Relaxed structures: I4/mmm MoSi2(101) on P3m1 CuScS2(11-20)

6 cells of MoSi2(101) on 2 of CuScS2(11-20), with [1-5-1] along [1-101]; the film is strained by +0.0% and −4.8% in the plane and +0.9% along its normal. The learned potential PET-MAD placed the film on the substrate, for up to three pairs of terminations. DFT then relaxed up to 6 Å on each side of the interface, with the rest of the substrate held and the rest of the film rigid, and the same atoms of each slab alone.

The interface (24 Cu, 24 Mo, 48 S, 24 Sc and 48 Si atoms), relaxed in r2SCAN+rVV10:
168
Lattice="5.9824 6.4514 0 -5.9824 6.4514 0 0 0 48" pbc="T T F"
S 2.244 3.056 7.43
S 2.244 9.508 7.43
S -1.03 5.465 7.504
S 4.952 5.466 7.504
Sc -2.444 7.496 7.879
Sc 3.538 7.496 7.879
Cu 0.232 3.691 8.091
Cu 0.232 10.143 8.091
Sc -2.484 4.257 9.258
Sc 3.498 4.257 9.258
S -0.861 2.169 9.426
Cu -0.111 6.39 9.377
Cu 5.872 6.39 9.377
S -0.861 8.62 9.426
S -3.842 6.4 9.515
S 2.14 6.4 9.515
Cu -0.035 3.249 11.316
S 2.211 3.226 11.282
S -0.929 5.377 11.307
Cu -0.035 9.701 11.316
S 2.211 9.678 11.282
S -0.929 11.828 11.307
Sc -2.447 7.525 11.359
Sc 3.535 7.525 11.359
S -0.899 2.151 13.156
Sc -2.453 4.301 13.156
Sc 3.53 4.301 13.156
S -3.802 6.451 13.156
Cu -0.07 6.451 13.156
S 2.18 6.451 13.156
Cu 5.912 6.451 13.156
S -0.899 8.602 13.156
Cu -0.07 3.226 15.018
S 2.18 3.226 15.018
S -0.899 5.376 15.018
Sc -2.453 7.527 15.018
Sc 3.53 7.527 15.018
Cu -0.07 9.677 15.018
S 2.18 9.677 15.018
S -0.899 11.828 15.018
S -0.899 2.151 16.881
Sc -2.453 4.301 16.881
Sc 3.53 4.301 16.881
S -3.802 6.451 16.881
Cu -0.07 6.451 16.881
S 2.18 6.451 16.881
Cu 5.912 6.451 16.881
S -0.899 8.602 16.881
Cu -0.07 3.226 18.743
S 2.18 3.226 18.743
S -0.899 5.376 18.743
Sc -2.453 7.527 18.743
Sc 3.53 7.527 18.743
Cu -0.07 9.677 18.743
S 2.18 9.677 18.743
S -0.899 11.828 18.743
S -0.899 2.151 20.606
Sc -2.453 4.301 20.606
Sc 3.53 4.301 20.606
S -3.802 6.451 20.606
Cu -0.07 6.451 20.606
S 2.18 6.451 20.606
Cu 5.912 6.451 20.606
S -0.899 8.602 20.606
Cu -0.07 3.226 22.468
S 2.18 3.226 22.468
S -0.899 5.376 22.468
Sc -2.453 7.527 22.468
Sc 3.53 7.527 22.468
Cu -0.07 9.677 22.468
S 2.18 9.677 22.468
S -0.899 11.828 22.468
S -0.931 2.141 24.317
Sc -2.447 4.314 24.338
Sc 3.549 4.306 24.286
S 2.162 6.433 24.315
S -0.854 8.611 24.318
Cu -0.085 6.435 24.356
S -3.785 6.455 24.363
Cu 5.919 6.451 24.355
S 2.128 3.144 25.997
Cu -0.101 3.249 26.195
S -0.891 5.382 26.233
Sc -2.315 7.573 26.162
Sc 3.476 7.551 26.155
Cu -0.058 9.661 26.23
S 2.182 9.716 26.221
S -0.971 11.826 26.179
S -0.862 1.949 27.876
Sc 3.363 4.165 27.858
S -0.977 8.689 28.032
Sc -2.474 4.339 28.09
S -3.725 6.691 28.124
S 2.078 6.581 28.207
Cu -0.252 12.562 28.227
Cu 0.112 5.403 28.372
Si 1.527 3.582 29.767
Si -4.469 5.61 29.918
Si -1.295 6.756 29.911
Si 1.704 7.995 29.873
Si -1.349 2.53 29.954
Si -1.207 11.23 29.985
Mo -3.484 7.821 30.738
Mo -0.477 8.923 30.704
Mo -0.473 4.644 30.837
Mo 2.544 5.701 30.752
Mo 2.527 10.023 30.825
Mo 5.533 6.808 30.912
Si 0.427 6.777 31.731
Si -2.646 9.966 31.702
Si 0.438 2.499 31.753
Si -2.606 5.704 31.756
Si 3.381 7.833 31.773
Si 0.391 11.049 31.844
Si 1.256 4.623 32.718
Si 4.234 5.682 32.734
Si -4.712 6.778 32.749
Si -1.742 7.848 32.679
Si 1.247 8.912 32.729
Si -1.74 3.539 32.752
Mo 2.126 2.467 33.745
Mo -0.874 5.697 33.747
Mo 2.116 6.758 33.74
Mo -0.881 9.978 33.739
Mo -0.875 1.387 33.775
Mo -3.863 4.612 33.768
Si -0.005 3.538 34.746
Si -0.016 7.833 34.75
Si 2.98 4.61 34.754
Si -2.994 6.766 34.751
Si 2.983 8.909 34.751
Si -0.014 12.137 34.759
Si 0.831 1.385 35.747
Si -2.16 4.611 35.747
Si 0.831 5.686 35.747
Si 3.822 6.762 35.747
Si -2.16 8.912 35.747
Si 0.831 9.987 35.747
Mo -1.3 2.464 36.724
Mo 1.691 3.539 36.724
Mo -4.292 5.689 36.724
Mo -1.3 6.765 36.724
Mo 1.691 7.84 36.724
Mo -1.3 11.066 36.724
Si -0.439 4.607 37.757
Si 2.552 5.682 37.757
Si 5.544 6.757 37.757
Si -3.43 7.833 37.757
Si -0.439 8.908 37.757
Si 2.553 9.983 37.757
Si 0.414 2.446 38.74
Si -2.577 5.672 38.74
Si 0.414 6.747 38.74
Si 3.405 7.822 38.74
Si -2.577 9.973 38.74
Si 0.414 11.048 38.74
Mo -1.704 3.496 39.662
Mo 1.287 4.571 39.662
Mo 4.278 5.647 39.662
Mo -4.696 6.722 39.662
Mo -1.704 7.797 39.662
Mo 1.287 8.872 39.662
Si -0.819 1.339 40.619
Si 2.172 2.414 40.619
Si -3.81 4.564 40.619
Si -0.819 5.639 40.619
Si 2.172 6.715 40.619
Si -0.819 9.941 40.619

The strained slab of I4/mmm MoSi2(101) alone (24 Mo and 48 Si atoms), relaxed in r2SCAN+rVV10:
72
Lattice="5.9824 6.4514 0 -5.9824 6.4514 0 0 0 24" pbc="T T F"
Si -1.367 2.54 6.619
Si 1.624 3.615 6.619
Si -4.358 5.766 6.619
Si -1.367 6.841 6.619
Si 1.624 7.916 6.619
Si -1.367 11.142 6.619
Mo -0.468 4.678 7.556
Mo 2.523 5.754 7.556
Mo 5.514 6.829 7.556
Mo -3.459 7.904 7.556
Mo -0.468 8.979 7.556
Mo 2.523 10.055 7.556
Si 0.397 2.497 8.48
Si -2.594 5.723 8.48
Si 0.397 6.798 8.48
Si 3.388 7.873 8.48
Si -2.594 10.024 8.48
Si 0.397 11.099 8.48
Si -1.745 3.567 9.466
Si 1.246 4.642 9.466
Si 4.237 5.717 9.466
Si -4.736 6.792 9.466
Si -1.745 7.868 9.466
Si 1.246 8.943 9.466
Mo -0.881 1.416 10.503
Mo 2.11 2.492 10.503
Mo -3.873 4.642 10.503
Mo -0.882 5.717 10.503
Mo 2.11 6.793 10.503
Mo -0.882 10.018 10.503
Si -0.017 3.568 11.495
Si 2.974 4.643 11.495
Si -3.008 6.793 11.495
Si -0.017 7.869 11.495
Si 2.974 8.944 11.495
Si -0.017 12.17 11.495
Si 0.822 1.414 12.495
Si -2.169 4.639 12.495
Si 0.822 5.715 12.495
Si 3.813 6.79 12.495
Si -2.169 8.94 12.495
Si 0.822 10.015 12.495
Mo -1.309 2.492 13.471
Mo 1.682 3.567 13.471
Mo -4.301 5.718 13.471
Mo -1.309 6.793 13.471
Mo 1.682 7.868 13.471
Mo -1.309 11.094 13.471
Si -0.448 4.635 14.504
Si 2.543 5.71 14.504
Si 5.535 6.786 14.504
Si -3.439 7.861 14.504
Si -0.448 8.936 14.504
Si 2.543 10.011 14.504
Si 0.405 2.474 15.487
Si -2.586 5.7 15.487
Si 0.405 6.775 15.487
Si 3.396 7.85 15.487
Si -2.586 10.001 15.487
Si 0.405 11.076 15.487
Mo -1.714 3.524 16.409
Mo 1.278 4.599 16.409
Mo 4.269 5.675 16.409
Mo -4.705 6.75 16.409
Mo -1.713 7.825 16.409
Mo 1.278 8.9 16.409
Si -0.828 1.367 17.366
Si 2.163 2.442 17.366
Si -3.819 4.593 17.366
Si -0.828 5.668 17.366
Si 2.163 6.743 17.366
Si -0.828 9.969 17.366
